Relaxed structures: P4/mmm FePt(001) on P4/mmm TiAlN2(001) [rock salt (100)]

5 cells of FePt(001) on 4 of TiAlN2(001), with [2-10] along [100]; the film is strained by −4.1% and −4.1% in the plane and +4.5% along its normal. The learned potential PET-MAD placed the film on the substrate, for up to three pairs of terminations. DFT then relaxed up to 6 Å on each side of the interface, with the rest of the substrate held and the rest of the film rigid, and the same atoms of each slab alone.

The interface (12 Al, 20 Fe, 24 N, 20 Pt and 12 Ti atoms), relaxed in r2SCAN+rVV10:
88
Lattice="5.8468 0 0 0 5.8468 0 0 0 40.32" pbc="T T F"
N 1.457 1.462 7.022
N 4.38 1.462 7.022
N 1.457 4.386 7.022
N 4.38 4.386 7.022
Al 0 0.003 7.109
Al 2.923 0.003 7.109
Al 0 2.926 7.109
Al 2.923 2.926 7.109
N 2.923 0 9.187
N 5.846 0 9.187
Ti 1.461 1.462 9.18
Ti 4.385 1.462 9.18
N 2.923 2.923 9.187
N 5.846 2.923 9.187
Ti 1.461 4.385 9.18
Ti 4.385 4.385 9.18
Al 0 0 11.265
Al 2.923 0 11.265
N 1.462 1.462 11.265
N 4.385 1.462 11.265
Al 0 2.923 11.265
Al 2.923 2.923 11.265
N 1.462 4.385 11.265
N 4.385 4.385 11.265
N 0 0 13.305
N 2.923 0 13.334
N 0 2.923 13.334
Ti 1.451 1.451 13.38
Ti 4.396 1.451 13.38
N 2.923 2.923 13.354
Ti 1.451 4.396 13.38
Ti 4.396 4.396 13.38
N 1.446 1.44 15.429
N 4.406 1.446 15.429
N 1.44 4.402 15.429
N 4.401 4.406 15.429
Al 2.924 0 15.538
Al 0 2.923 15.538
Al 2.923 2.924 15.472
Al 0 0 15.584
N 2.923 2.924 17.337
N 2.923 0 17.508
N 0 2.924 17.508
N 0 0 17.579
Ti 4.317 1.442 17.791
Ti 1.442 1.53 17.791
Ti 4.404 4.317 17.791
Ti 1.529 4.405 17.791
Fe 0.001 0 19.765
Fe 2.388 1.168 20.038
Fe 4.679 2.385 20.039
Fe 1.172 3.46 20.039
Fe 3.462 4.675 20.039
Pt 4.109 0.582 21.901
Pt 0.585 1.738 21.902
Pt 2.925 2.922 21.91
Pt 5.266 4.106 21.901
Pt 1.741 5.263 21.902
Fe 2.352 1.161 23.844
Fe 4.686 2.348 23.843
Fe 1.164 3.496 23.843
Fe 3.499 4.683 23.843
Fe 0.002 5.846 23.858
Pt 4.095 0.583 25.779
Pt 0.587 1.753 25.779
Pt 2.925 2.922 25.779
Pt 5.264 4.091 25.779
Pt 1.756 5.261 25.779
Fe 2.341 1.168 27.718
Fe 4.679 2.337 27.718
Fe 1.171 3.507 27.718
Fe 3.51 4.676 27.718
Fe 0.002 5.846 27.718
Pt 4.095 0.583 29.657
Pt 0.587 1.753 29.657
Pt 2.925 2.922 29.657
Pt 5.264 4.091 29.657
Pt 1.756 5.261 29.657
Fe 2.341 1.168 31.595
Fe 4.679 2.337 31.595
Fe 1.171 3.507 31.595
Fe 3.51 4.676 31.595
Fe 0.002 5.846 31.595
Pt 4.095 0.583 33.534
Pt 0.587 1.753 33.534
Pt 2.925 2.922 33.534
Pt 5.264 4.091 33.534
Pt 1.756 5.261 33.534

The strained slab of P4/mmm FePt(001) alone (20 Fe and 20 Pt atoms), relaxed in r2SCAN+rVV10:
40
Lattice="5.8468 0 0 0 5.8468 0 0 0 26.88" pbc="T T F"
Fe 0.002 0 6.67
Fe 2.341 1.169 6.67
Fe 4.679 2.338 6.67
Fe 1.171 3.508 6.67
Fe 3.51 4.677 6.67
Pt 4.095 0.584 8.584
Pt 0.587 1.754 8.584
Pt 2.925 2.923 8.584
Pt 5.264 4.093 8.584
Pt 1.756 5.262 8.584
Fe 0.002 0 10.535
Fe 2.341 1.169 10.535
Fe 4.679 2.338 10.535
Fe 1.171 3.508 10.535
Fe 3.51 4.677 10.535
Pt 4.095 0.585 12.471
Pt 0.587 1.754 12.471
Pt 2.925 2.923 12.471
Pt 5.264 4.093 12.471
Pt 1.756 5.262 12.471
Fe 0.002 0 14.409
Fe 2.341 1.169 14.409
Fe 4.679 2.339 14.409
Fe 1.171 3.508 14.409
Fe 3.51 4.677 14.409
Pt 4.095 0.585 16.348
Pt 0.587 1.754 16.348
Pt 2.925 2.923 16.348
Pt 5.264 4.093 16.348
Pt 1.756 5.262 16.348
Fe 0.002 0 18.287
Fe 2.341 1.169 18.287
Fe 4.679 2.339 18.287
Fe 1.171 3.508 18.287
Fe 3.51 4.677 18.287
Pt 4.095 0.585 20.225
Pt 0.587 1.754 20.225
Pt 2.925 2.923 20.225
Pt 5.264 4.093 20.225
Pt 1.756 5.262 20.225

The interface (12 Al, 20 Fe, 24 N, 20 Pt and 12 Ti atoms), relaxed in r2SCAN+rVV10:
88
Lattice="5.8468 0 0 0 5.8468 0 0 0 40.32" pbc="T T F"
N 1.457 1.462 6.826
N 4.38 1.462 6.826
N 1.457 4.386 6.826
N 4.38 4.386 6.826
Al 0 0.003 6.913
Al 2.923 0.003 6.913
Al 0 2.926 6.913
Al 2.923 2.926 6.913
N 2.923 0 8.991
N 5.846 0 8.991
Ti 1.461 1.462 8.985
Ti 4.385 1.462 8.985
N 2.923 2.923 8.991
N 5.846 2.923 8.991
Ti 1.461 4.385 8.985
Ti 4.385 4.385 8.985
Al 0 0 11.069
Al 2.923 0 11.069
N 1.462 1.462 11.069
N 4.385 1.462 11.069
Al 0 2.923 11.069
Al 2.923 2.923 11.069
N 1.462 4.385 11.069
N 4.385 4.385 11.069
N 0 0 13.122
N 2.924 0 13.131
N 0 2.924 13.114
N 2.924 2.924 13.122
Ti 1.459 1.466 13.186
Ti 4.389 1.465 13.185
Ti 1.459 4.382 13.186
Ti 4.388 4.382 13.185
N 1.455 1.468 15.208
N 4.391 1.47 15.208
N 1.457 4.378 15.209
N 4.393 4.381 15.209
Al 0 0.001 15.325
Al 2.925 0.001 15.314
Al 2.925 2.924 15.326
Al 5.846 2.924 15.346
N 0.002 0 17.222
N 2.924 0.004 17.199
N 2.923 2.926 17.223
N 0 2.923 17.279
Ti 4.407 1.409 17.666
Ti 1.516 1.485 17.658
Ti 1.442 4.44 17.657
Ti 4.332 4.367 17.666
Pt 0 2.97 19.66
Pt 1.164 0.616 20.027
Pt 3.494 1.801 20.024
Pt 2.352 4.134 20.025
Pt 4.678 5.321 20.022
Fe 2.924 0.046 21.896
Fe 5.272 1.277 21.87
Fe 1.689 2.397 21.869
Fe 4.156 3.541 21.869
Fe 0.569 4.657 21.868
Pt 1.166 0.626 23.797
Pt 3.502 1.802 23.798
Pt 5.846 2.969 23.831
Pt 2.341 4.136 23.798
Pt 4.678 5.311 23.799
Fe 2.922 0.045 25.742
Fe 5.261 1.215 25.742
Fe 1.753 2.384 25.742
Fe 4.091 3.554 25.742
Fe 0.583 4.723 25.742
Pt 1.168 0.63 27.681
Pt 3.507 1.8 27.681
Pt 5.845 2.969 27.681
Pt 2.337 4.138 27.681
Pt 4.676 5.308 27.681
Fe 2.922 0.045 29.619
Fe 5.261 1.215 29.619
Fe 1.753 2.384 29.619
Fe 4.091 3.554 29.619
Fe 0.583 4.723 29.619
Pt 1.168 0.63 31.558
Pt 3.507 1.8 31.558
Pt 5.845 2.969 31.558
Pt 2.337 4.138 31.558
Pt 4.676 5.308 31.558
Fe 2.922 0.045 33.497
Fe 5.261 1.215 33.497
Fe 1.753 2.384 33.497
Fe 4.091 3.554 33.497
Fe 0.583 4.723 33.497

The strained slab of P4/mmm FePt(001) alone (20 Fe and 20 Pt atoms), relaxed in r2SCAN+rVV10:
40
Lattice="5.8468 0 0 0 5.8468 0 0 0 26.88" pbc="T T F"
Pt 1.167 0.633 6.723
Pt 3.506 1.803 6.723
Pt 5.844 2.972 6.723
Pt 2.336 4.141 6.723
Pt 4.675 5.311 6.723
Fe 2.921 0.049 8.585
Fe 5.26 1.218 8.585
Fe 1.752 2.387 8.585
Fe 4.09 3.557 8.585
Fe 0.582 4.726 8.585
Pt 1.167 0.633 10.537
Pt 3.506 1.803 10.537
Pt 5.844 2.972 10.537
Pt 2.336 4.141 10.537
Pt 4.675 5.311 10.537
Fe 2.921 0.049 12.471
Fe 5.26 1.218 12.471
Fe 1.752 2.387 12.471
Fe 4.09 3.557 12.471
Fe 0.582 4.726 12.471
Pt 1.167 0.633 14.409
Pt 3.506 1.803 14.409
Pt 5.845 2.972 14.409
Pt 2.336 4.141 14.409
Pt 4.675 5.311 14.409
Fe 2.921 0.049 16.348
Fe 5.26 1.218 16.348
Fe 1.752 2.387 16.348
Fe 4.09 3.557 16.348
Fe 0.582 4.726 16.348
Pt 1.167 0.633 18.287
Pt 3.506 1.803 18.287
Pt 5.845 2.972 18.287
Pt 2.336 4.141 18.287
Pt 4.675 5.311 18.287
Fe 2.921 0.049 20.225
Fe 5.26 1.218 20.225
Fe 1.752 2.387 20.225
Fe 4.09 3.557 20.225
Fe 0.582 4.726 20.225

The interface (12 Al, 20 Fe, 24 N, 20 Pt and 12 Ti atoms), relaxed in r2SCAN+rVV10:
88
Lattice="5.8468 0 0 0 5.8468 0 0 0 40.32" pbc="T T F"
N 2.918 0 7.177
N 5.842 0 7.177
Ti 1.457 1.46 7.227
Ti 4.38 1.46 7.227
N 2.918 2.923 7.177
N 5.842 2.923 7.177
Ti 1.457 4.384 7.227
Ti 4.38 4.384 7.227
Al 0 0 9.234
Al 2.924 0 9.234
N 1.461 1.462 9.234
N 4.384 1.462 9.234
Al 0 2.924 9.234
Al 2.924 2.924 9.234
N 1.461 4.385 9.234
N 4.384 4.385 9.234
N 0 0 11.314
N 2.923 0 11.314
Ti 1.462 1.462 11.314
Ti 4.385 1.462 11.314
N 0 2.923 11.314
N 2.923 2.923 11.314
Ti 1.462 4.385 11.314
Ti 4.385 4.385 11.314
Al 0.002 0.001 13.42
N 1.462 1.461 13.407
N 4.385 1.462 13.405
Al 2.921 2.923 13.42
Al 5.846 2.926 13.42
N 1.461 4.386 13.405
N 4.385 4.385 13.407
Al 2.924 5.844 13.42
N 0.003 0.005 15.49
Ti 1.462 1.462 15.518
Ti 4.385 1.462 15.524
N 2.92 2.918 15.489
N 5.841 2.927 15.489
Ti 1.461 4.385 15.536
Ti 4.385 4.385 15.518
N 2.929 5.844 15.49
Al 0.059 0.078 17.604
N 1.465 1.462 17.623
N 4.388 1.462 17.577
Al 2.868 2.849 17.603
Al 5.769 2.982 17.604
N 1.459 4.383 17.565
N 4.379 4.382 17.623
Al 3 5.792 17.603
Fe 4.397 1.46 19.661
Fe 1.941 0.324 19.81
Fe 1.012 2.617 19.803
Fe 3.257 3.932 19.803
Fe 5.551 4.86 19.811
Pt 0.292 0.88 21.696
Pt 2.66 2.058 21.695
Pt 4.989 3.208 21.694
Pt 1.477 4.391 21.684
Pt 3.81 5.575 21.699
Fe 2.056 0.301 23.636
Fe 4.399 1.469 23.648
Fe 0.896 2.637 23.636
Fe 3.232 3.811 23.636
Fe 5.568 4.972 23.635
Pt 0.307 0.884 25.567
Pt 2.646 2.053 25.567
Pt 4.984 3.223 25.567
Pt 1.476 4.392 25.567
Pt 3.815 5.561 25.567
Fe 2.061 0.299 27.506
Fe 4.399 1.469 27.506
Fe 0.891 2.638 27.506
Fe 3.23 3.807 27.506
Fe 5.569 4.977 27.506
Pt 0.307 0.884 29.445
Pt 2.646 2.053 29.445
Pt 4.984 3.223 29.445
Pt 1.476 4.392 29.445
Pt 3.815 5.561 29.445
Fe 2.061 0.299 31.383
Fe 4.399 1.469 31.383
Fe 0.891 2.638 31.383
Fe 3.23 3.807 31.383
Fe 5.569 4.977 31.383
Pt 0.307 0.884 33.322
Pt 2.646 2.053 33.322
Pt 4.984 3.223 33.322
Pt 1.476 4.392 33.322
Pt 3.815 5.561 33.322
